Relaxed structures from a DFT study of interstitial O at the coincidence interface of Al-terminated θ-CuAl2(001) with Ti(0001)

They can include metastable forms and reference structures, such as a clean host or a free molecule. Learned potentials proposed many of the starting structures, and made any amorphous part.

A slab (Al60Cu30OTi60, net moment 5.7 μB), relaxed in r2SCAN with the first 33 atoms held:
151
Lattice="6.0007 6.0007 0 -12.0015 6.0007 0 0 0 32.61" pbc="T T F"
Ti -7.492 8.605 13.248
Ti 0.922 6.165 13.272
Ti -0.301 1.353 13.446
Ti -3.84 4.972 13.382
Ti 3.599 5.186 13.503
Ti -0.138 8.637 13.491
Ti -2.746 9.723 13.536
Ti -0.957 4.064 13.693
Ti -9.323 6.45 13.74
Ti -4.796 7.582 13.754
Ti 1.766 3.114 14.02
Ti -6.548 5.341 14.112
Ti -2.065 6.854 14.126
Ti -3.009 1.9 14.181
Ti -5.499 10.45 14.173
Cu -2.578 4.207 15.581
Cu 0.561 7.338 15.555
Cu -8.02 9.751 15.587
Al -4.906 3.702 15.719
Cu -11.01 6.674 15.705
Al -6.831 7.6 15.739
Al 1.985 5.353 15.826
Al -0.518 2.738 15.978
Al -9.131 5.097 15.972
Al 4.624 6.164 15.962
Al -4.099 6.186 16.127
Cu -3.94 8.69 16.074
Al -1.425 8.85 16.081
Al -0.828 5.589 16.41
Cu -6.556 5.29 16.787
Al -9.556 8.259 16.788
Al -5.887 10.033 16.922
Al -3.26 1.994 16.977
O -0.905 4.174 5.697
Ti 0.744 4.677 6.497
Ti -2.114 5.452 6.475
Ti -7.044 4.232 6.647
Ti 5.278 5.858 6.563
Ti 2.538 6.744 6.591
Ti -7.826 7.058 6.707
Ti -2.954 8.256 6.685
Ti -5.873 8.999 6.71
Ti 1.326 1.603 6.75
Ti -4.15 3.58 6.821
Ti -1.274 2.642 6.911
Ti -9.681 4.918 7.015
Ti 3.473 3.704 7.1
Ti -4.891 6.188 7.159
Ti -0.159 7.373 7.156
Ti 1.495 3.339 8.888
Ti 3.794 5.662 8.88
Ti -5.65 10.658 8.891
Ti -3.238 2.196 8.97
Ti -5.781 3.314 8.964
Ti -1.016 4.447 8.966
Ti -6.834 5.8 8.961
Ti -9.386 6.827 8.987
Ti -2.106 6.969 8.971
Ti -4.57 8.107 8.985
Ti 1.153 6.008 9.12
Ti -0.12 1.276 9.223
Ti -7.23 8.45 9.228
Ti -2.451 9.668 9.193
Ti -3.655 4.848 9.366
Ti 3.285 3.893 11.015
Ti -0.271 7.471 10.969
Ti -1.508 2.704 11.229
Ti -9.89 5.056 11.234
Ti -5.084 6.336 11.205
Ti 0.672 4.23 11.442
Ti 2.909 6.583 11.369
Ti -6.718 4.172 11.462
Ti -1.828 5.376 11.482
Ti 5.445 5.457 11.48
Ti -7.738 6.646 11.47
Ti -10.277 7.72 11.49
Ti -5.461 8.997 11.485
Ti -4.185 3.029 11.553
Ti -2.927 7.888 11.585
Cu 3.398 4.487 17.821
Cu -5.543 7.426 17.824
Cu 0.266 1.409 17.89
Cu -2.715 4.455 17.905
Cu 0.332 7.377 17.901
Cu -2.448 10.141 17.983
Al -9.605 6.312 18.86
Al -7.692 8.318 18.951
Al -1.661 2.409 19.135
Al -4.706 3.424 19.104
Al 1.292 3.476 19.062
Al -3.662 6.418 19.105
Al 2.391 6.407 19.146
Al -4.552 9.36 19.105
Al -6.598 5.391 19.227
Al -0.645 5.373 19.163
Al -1.685 8.232 19.221
Al -6.547 11.337 19.164
Cu 3.378 4.375 20.234
Cu 0.384 1.389 20.256
Cu -8.647 4.409 20.325
Cu -2.673 4.399 20.297
Cu -5.668 7.442 20.278
Cu 0.377 7.394 20.309
Al -9.617 8.376 21.445
Al -3.599 2.358 21.491
Al -6.6 3.446 21.512
Al -0.606 3.459 21.48
Al 1.303 5.345 21.486
Al -10.674 5.37 21.466
Al -4.713 5.376 21.483
Al -1.692 6.447 21.504
Al 4.312 6.445 21.463
Al -7.714 6.472 21.502
Al -3.604 8.348 21.523
Al -6.611 9.448 21.462
Cu 0.348 1.404 22.658
Cu -8.652 4.406 22.709
Cu -2.663 4.415 22.687
Cu 3.351 4.413 22.66
Cu -5.659 7.416 22.694
Cu 0.355 7.404 22.711
Al -1.709 2.351 23.833
Al 1.306 3.451 23.832
Al -7.712 8.369 23.85
Al -6.6 11.353 23.832
Al -4.711 3.466 23.863
Al -6.603 5.37 23.869
Al -0.596 5.351 23.86
Al -9.603 6.466 23.851
Al -3.6 6.474 23.857
Al 2.404 6.452 23.854
Al -1.697 8.359 23.884
Al -4.708 9.467 23.868
Cu 0.348 1.405 25.114
Cu -2.655 4.409 25.133
Cu 3.345 4.41 25.131
Cu -8.656 4.411 25.167
Cu -5.661 7.423 25.155
Cu 0.354 7.406 25.168
Al -3.546 2.317 26.079
Al -6.55 3.515 26.101
Al -0.583 3.47 26.078
Al 1.257 5.298 26.081
Al -4.721 5.353 26.1
Al -7.754 6.513 26.092
Al -1.733 6.476 26.105
Al 4.284 6.48 26.08
Al -9.597 8.347 26.1
Al -3.568 8.315 26.1
Al -6.582 9.51 26.093
Al -4.741 11.337 26.091

A slab (Al60Cu30Ti60, net moment 5.7 μB), relaxed in r2SCAN with the first 33 atoms held:
150
Lattice="6.0007 6.0007 0 -12.0015 6.0007 0 0 0 32.61" pbc="T T F"
Ti -7.492 8.605 13.248
Ti 0.922 6.165 13.272
Ti -0.301 1.353 13.446
Ti -3.84 4.972 13.382
Ti 3.599 5.186 13.503
Ti -0.138 8.637 13.491
Ti -2.746 9.723 13.536
Ti -0.957 4.064 13.693
Ti -9.323 6.45 13.74
Ti -4.796 7.582 13.754
Ti 1.766 3.114 14.02
Ti -6.548 5.341 14.112
Ti -2.065 6.854 14.126
Ti -3.009 1.9 14.181
Ti -5.499 10.45 14.173
Cu -2.578 4.207 15.581
Cu 0.561 7.338 15.555
Cu -8.02 9.751 15.587
Al -4.906 3.702 15.719
Cu -11.01 6.674 15.705
Al -6.831 7.6 15.739
Al 1.985 5.353 15.826
Al -0.518 2.738 15.978
Al -9.131 5.097 15.972
Al 4.624 6.164 15.962
Al -4.099 6.186 16.127
Cu -3.94 8.69 16.074
Al -1.425 8.85 16.081
Al -0.828 5.589 16.41
Cu -6.556 5.29 16.787
Al -9.556 8.259 16.788
Al -5.887 10.033 16.922
Al -3.26 1.994 16.977
Ti 2.479 6.612 6.641
Ti 1.283 1.803 6.693
Ti -4.194 3.476 6.721
Ti -7.096 4.253 6.658
Ti 0.653 4.688 6.677
Ti -2.276 5.421 6.707
Ti 5.431 5.897 6.705
Ti -7.807 7.104 6.722
Ti -3.015 8.282 6.722
Ti -5.918 9.036 6.715
Ti -1.364 2.523 7.03
Ti 3.446 3.721 7.039
Ti -9.75 4.914 7.009
Ti -4.946 6.131 7.094
Ti -0.179 7.317 7.075
Ti -5.835 3.275 8.905
Ti 1.532 3.351 8.933
Ti -1.02 4.439 8.918
Ti 3.79 5.653 8.872
Ti -9.438 6.815 8.924
Ti -3.279 2.186 8.954
Ti -6.868 5.791 8.96
Ti -2.115 6.978 8.973
Ti -4.635 8.047 8.951
Ti -5.65 10.606 8.966
Ti 1.125 6.024 9.177
Ti -7.291 8.456 9.239
Ti -2.518 9.672 9.202
Ti -0.125 1.282 9.251
Ti -3.69 4.841 9.287
Ti -0.301 7.474 11
Ti 3.281 3.899 11.066
Ti -5.099 6.302 11.216
Ti -1.528 2.694 11.252
Ti -9.895 5.055 11.261
Ti -6.746 4.16 11.436
Ti 2.9 6.585 11.365
Ti -4.203 3.038 11.52
Ti 0.661 4.22 11.455
Ti -1.849 5.364 11.464
Ti 5.443 5.451 11.502
Ti -7.747 6.64 11.466
Ti -10.282 7.716 11.472
Ti -5.476 8.975 11.461
Ti -2.95 7.87 11.582
Cu 3.398 4.487 17.821
Cu -5.543 7.425 17.824
Cu 0.266 1.408 17.89
Cu -2.716 4.455 17.905
Cu 0.332 7.377 17.901
Cu -2.448 10.141 17.983
Al -9.605 6.312 18.86
Al -7.692 8.318 18.951
Al -1.661 2.409 19.135
Al -4.707 3.424 19.105
Al 1.291 3.476 19.062
Al -3.661 6.419 19.105
Al 2.391 6.408 19.146
Al -4.551 9.359 19.105
Al -6.598 5.391 19.227
Al -0.645 5.374 19.163
Al -1.684 8.232 19.221
Al -6.548 11.336 19.164
Cu 3.378 4.375 20.234
Cu 0.384 1.389 20.256
Cu -8.647 4.409 20.324
Cu -2.673 4.399 20.297
Cu -5.668 7.442 20.277
Cu 0.377 7.394 20.309
Al -9.617 8.375 21.445
Al -3.599 2.358 21.491
Al -6.6 3.445 21.512
Al -0.606 3.459 21.48
Al 1.302 5.345 21.485
Al -10.675 5.37 21.466
Al -4.714 5.375 21.483
Al -1.692 6.447 21.505
Al 4.311 6.445 21.463
Al -7.715 6.472 21.501
Al -3.604 8.348 21.523
Al -6.612 9.448 21.462
Cu 0.347 1.404 22.657
Cu -8.653 4.406 22.708
Cu -2.663 4.415 22.688
Cu 3.351 4.413 22.659
Cu -5.659 7.416 22.694
Cu 0.354 7.404 22.711
Al -1.71 2.351 23.833
Al 1.305 3.451 23.832
Al -7.713 8.369 23.85
Al -6.6 11.352 23.832
Al -4.712 3.466 23.863
Al -6.604 5.37 23.868
Al -0.597 5.351 23.861
Al -9.604 6.466 23.852
Al -3.6 6.474 23.857
Al 2.404 6.452 23.854
Al -1.698 8.36 23.883
Al -4.709 9.466 23.868
Cu 0.348 1.405 25.114
Cu -2.656 4.41 25.134
Cu 3.345 4.41 25.131
Cu -8.657 4.412 25.166
Cu -5.662 7.423 25.155
Cu 0.354 7.406 25.168
Al -3.546 2.316 26.078
Al -6.553 3.513 26.101
Al -0.584 3.469 26.078
Al 1.256 5.297 26.08
Al -4.724 5.351 26.099
Al -7.755 6.513 26.092
Al -1.734 6.478 26.104
Al 4.284 6.479 26.08
Al -9.598 8.347 26.1
Al -3.57 8.317 26.1
Al -6.583 9.509 26.093
Al -4.742 11.337 26.091

A slab (Al60Cu30OTi60, net moment 12.9 μB), relaxed in r2SCAN with the first 33 atoms held:
151
Lattice="6.0007 6.0007 0 -12.0015 6.0007 0 0 0 32.61" pbc="T T F"
Ti -7.492 8.605 13.248
Ti 0.922 6.165 13.272
Ti -0.301 1.353 13.446
Ti -3.84 4.972 13.382
Ti 3.599 5.186 13.503
Ti -0.138 8.637 13.491
Ti -2.746 9.723 13.536
Ti -0.957 4.064 13.693
Ti -9.323 6.45 13.74
Ti -4.796 7.582 13.754
Ti 1.766 3.114 14.02
Ti -6.548 5.341 14.112
Ti -2.065 6.854 14.126
Ti -3.009 1.9 14.181
Ti -5.499 10.45 14.173
Cu -2.578 4.207 15.581
Cu 0.561 7.338 15.555
Cu -8.02 9.751 15.587
Al -4.906 3.702 15.719
Cu -11.01 6.674 15.705
Al -6.831 7.6 15.739
Al 1.985 5.353 15.826
Al -0.518 2.738 15.978
Al -9.131 5.097 15.972
Al 4.624 6.164 15.962
Al -4.099 6.186 16.127
Cu -3.94 8.69 16.074
Al -1.425 8.85 16.081
Al -0.828 5.589 16.41
Cu -6.556 5.29 16.787
Al -9.556 8.259 16.788
Al -5.887 10.033 16.922
Al -3.26 1.994 16.977
O 1.287 7.779 5.69
Ti 2.521 6.609 6.549
Ti -4.24 3.4 6.602
Ti 1.31 1.776 6.712
Ti -7.138 4.254 6.737
Ti 0.588 4.607 6.726
Ti -2.298 5.37 6.721
Ti 5.426 5.881 6.728
Ti -7.793 7.074 6.737
Ti -3.014 8.27 6.741
Ti -5.9 9.016 6.73
Ti -0.191 7.334 6.88
Ti 3.437 3.704 7.011
Ti -9.773 4.913 6.981
Ti -4.97 6.116 7.016
Ti -1.331 2.515 7.054
Ti -3.267 2.202 8.936
Ti -5.844 3.225 8.874
Ti 1.537 3.35 8.939
Ti -1.033 4.422 8.948
Ti 3.785 5.64 8.864
Ti -9.435 6.787 8.935
Ti -2.083 6.976 8.943
Ti -4.645 8.005 8.947
Ti -6.851 5.786 8.977
Ti -5.638 10.594 8.974
Ti 1.115 6.055 9.092
Ti -3.721 4.853 9.239
Ti -7.304 8.457 9.237
Ti -2.555 9.677 9.21
Ti -0.12 1.271 9.267
Ti -0.296 7.449 11.012
Ti 3.281 3.898 11.073
Ti -5.103 6.287 11.241
Ti -1.534 2.685 11.262
Ti -9.905 5.052 11.289
Ti 2.876 6.583 11.348
Ti -6.761 4.143 11.424
Ti 0.656 4.236 11.449
Ti 1.712 1.718 11.473
Ti -4.216 3.053 11.477
Ti -1.872 5.357 11.454
Ti 5.432 5.45 11.503
Ti -7.75 6.639 11.467
Ti -5.484 8.965 11.453
Ti -2.954 7.867 11.57
Cu 3.397 4.488 17.821
Cu -5.543 7.426 17.824
Cu 0.265 1.409 17.89
Cu -2.716 4.456 17.904
Cu 0.332 7.378 17.901
Cu -2.449 10.141 17.983
Al -9.605 6.313 18.86
Al -7.692 8.318 18.951
Al -1.662 2.409 19.135
Al -4.708 3.426 19.104
Al 1.291 3.476 19.062
Al -3.662 6.419 19.105
Al 2.39 6.408 19.146
Al -4.553 9.36 19.106
Al -6.599 5.392 19.227
Al -0.645 5.374 19.163
Al -1.685 8.232 19.22
Al -6.548 11.337 19.163
Cu 3.377 4.375 20.234
Cu 0.383 1.39 20.255
Cu -8.648 4.41 20.324
Cu -2.674 4.4 20.296
Cu -5.669 7.443 20.277
Cu 0.376 7.395 20.309
Al -9.617 8.376 21.445
Al -3.599 2.358 21.49
Al -6.601 3.446 21.512
Al -0.607 3.46 21.48
Al 1.302 5.346 21.485
Al -10.675 5.371 21.466
Al -4.715 5.376 21.483
Al -1.693 6.448 21.504
Al 4.311 6.446 21.463
Al -7.715 6.473 21.501
Al -3.605 8.348 21.523
Al -6.612 9.448 21.462
Cu 0.347 1.405 22.657
Cu -8.654 4.406 22.708
Cu -2.664 4.415 22.687
Cu 3.351 4.414 22.659
Cu -5.66 7.417 22.694
Cu 0.354 7.404 22.71
Al -1.71 2.352 23.833
Al 1.305 3.452 23.831
Al -7.713 8.369 23.849
Al -6.601 11.354 23.832
Al -4.712 3.466 23.863
Al -6.604 5.37 23.868
Al -0.597 5.352 23.86
Al -9.605 6.467 23.851
Al -3.601 6.474 23.857
Al 2.403 6.453 23.853
Al -1.697 8.36 23.883
Al -4.71 9.467 23.868
Cu 0.347 1.406 25.114
Cu -2.656 4.41 25.133
Cu 3.344 4.411 25.131
Cu -8.657 4.411 25.167
Cu -5.662 7.423 25.155
Cu 0.354 7.406 25.167
Al -3.548 2.319 26.079
Al -6.551 3.513 26.1
Al -0.585 3.471 26.079
Al 1.256 5.298 26.081
Al -4.722 5.352 26.1
Al -7.756 6.514 26.09
Al -1.732 6.476 26.105
Al 4.281 6.481 26.079
Al -9.599 8.348 26.1
Al -3.568 8.314 26.099
Al -6.583 9.51 26.091
Al -4.742 11.338 26.089

A slab (Al60Cu30OTi60, net moment 14.7 μB), relaxed in r2SCAN with the first 33 atoms held:
151
Lattice="6.0007 6.0007 0 -12.0015 6.0007 0 0 0 32.61" pbc="T T F"
Ti -7.492 8.605 13.248
Ti 0.922 6.165 13.272
Ti -0.301 1.353 13.446
Ti -3.84 4.972 13.382
Ti 3.599 5.186 13.503
Ti -0.138 8.637 13.491
Ti -2.746 9.723 13.536
Ti -0.957 4.064 13.693
Ti -9.323 6.45 13.74
Ti -4.796 7.582 13.754
Ti 1.766 3.114 14.02
Ti -6.548 5.341 14.112
Ti -2.065 6.854 14.126
Ti -3.009 1.9 14.181
Ti -5.499 10.45 14.173
Cu -2.578 4.207 15.581
Cu 0.561 7.338 15.555
Cu -8.02 9.751 15.587
Al -4.906 3.702 15.719
Cu -11.01 6.674 15.705
Al -6.831 7.6 15.739
Al 1.985 5.353 15.826
Al -0.518 2.738 15.978
Al -9.131 5.097 15.972
Al 4.624 6.164 15.962
Al -4.099 6.186 16.127
Cu -3.94 8.69 16.074
Al -1.425 8.85 16.081
Al -0.828 5.589 16.41
Cu -6.556 5.29 16.787
Al -9.556 8.259 16.788
Al -5.887 10.033 16.922
Al -3.26 1.994 16.977
Ti 1.292 1.769 6.703
Ti -4.208 3.482 6.729
Ti -7.112 4.213 6.684
Ti 0.591 4.65 6.698
Ti -2.311 5.391 6.724
Ti 5.415 5.865 6.711
Ti 2.498 6.615 6.668
Ti -7.818 7.067 6.729
Ti -3.009 8.262 6.73
Ti -5.901 8.997 6.725
Ti -1.365 2.509 6.963
Ti 3.437 3.705 6.993
Ti -9.768 4.909 6.95
Ti -4.953 6.115 6.998
Ti -0.178 7.308 7.016
Ti -3.257 2.199 8.94
Ti -5.848 3.236 8.899
Ti 1.544 3.352 8.919
Ti -1.046 4.397 8.918
Ti 3.776 5.622 8.873
Ti -6.839 5.791 8.943
Ti -9.449 6.777 8.925
Ti -4.647 8.002 8.943
Ti -2.086 6.979 8.958
Ti -5.63 10.602 8.953
Ti -0.151 1.294 9.224
Ti 1.099 6.033 9.156
Ti -7.313 8.463 9.223
Ti -2.552 9.691 9.178
Ti -3.731 4.87 9.273
Ti -0.31 7.461 11.023
Ti 3.272 3.889 11.081
Ti -1.537 2.678 11.281
Ti -9.907 5.043 11.296
Ti -5.112 6.291 11.255
Ti -6.769 4.153 11.421
Ti 0.648 4.223 11.443
Ti -1.872 5.355 11.45
Ti 2.879 6.58 11.354
Ti -5.496 8.969 11.446
Ti 1.699 1.709 11.463
Ti -4.216 3.047 11.499
Ti 5.43 5.458 11.487
Ti -7.76 6.644 11.451
Ti -2.962 7.872 11.566
Cu 3.401 4.484 17.823
Cu -5.551 7.431 17.83
Cu 0.266 1.406 17.883
Cu -2.724 4.463 17.898
Cu 0.329 7.387 17.901
Cu -2.448 10.139 17.99
Al -9.604 6.304 18.857
Al -7.699 8.313 18.971
Al -1.657 2.411 19.124
Al -4.714 3.431 19.112
Al 1.3 3.478 19.06
Al -3.673 6.423 19.104
Al 2.388 6.406 19.149
Al -4.55 9.361 19.114
Al -6.607 5.404 19.233
Al -0.636 5.377 19.158
Al -1.686 8.233 19.233
Al -6.55 11.334 19.166
Cu 0.394 1.388 20.24
Cu 3.382 4.377 20.244
Cu -8.643 4.408 20.342
Cu -2.671 4.406 20.279
Cu -5.668 7.447 20.299
Cu 0.379 7.396 20.316
Al -9.595 8.376 21.44
Al -3.595 2.352 21.481
Al -6.599 3.438 21.53
Al -0.595 3.466 21.456
Al -10.67 5.361 21.465
Al -4.724 5.378 21.48
Al 1.323 5.362 21.509
Al 4.307 6.446 21.462
Al -7.708 6.464 21.529
Al -1.687 6.464 21.499
Al -3.611 8.352 21.546
Al -6.621 9.447 21.488
Cu 0.36 1.405 22.619
Cu -2.662 4.426 22.645
Cu -8.647 4.396 22.736
Cu 3.349 4.419 22.694
Cu -5.664 7.42 22.729
Cu 0.366 7.395 22.738
Al -1.712 2.345 23.773
Al 1.301 3.442 23.798
Al -4.72 3.472 23.81
Al -0.6 5.331 23.822
Al -9.59 6.474 23.834
Al -3.59 6.48 23.848
Al -6.591 11.348 23.793
Al -6.612 5.381 23.909
Al 2.403 6.445 23.924
Al -1.668 8.346 23.913
Al -7.713 8.395 23.894
Al -4.691 9.459 23.915
Cu 0.334 1.406 25.036
Cu -2.664 4.391 25.051
Cu -8.638 4.396 25.211
Cu 3.292 4.44 25.215
Cu 0.389 7.337 25.233
Cu -5.664 7.434 25.21
Al -3.643 2.435 26.114
Al 2.319 2.352 26.121
Al -6.496 3.494 26.114
Al 0.994 5.024 26.069
Al -10.71 5.406 26.103
Al -4.675 5.351 26.1
Al -1.7 6.365 26.127
Al 4.398 6.403 26.115
Al -7.805 6.553 26.101
Al -3.499 8.245 26.103
Al -6.564 9.579 26.104
Al -0.931 3.133 26.298
O -2.19 1.854 27.056
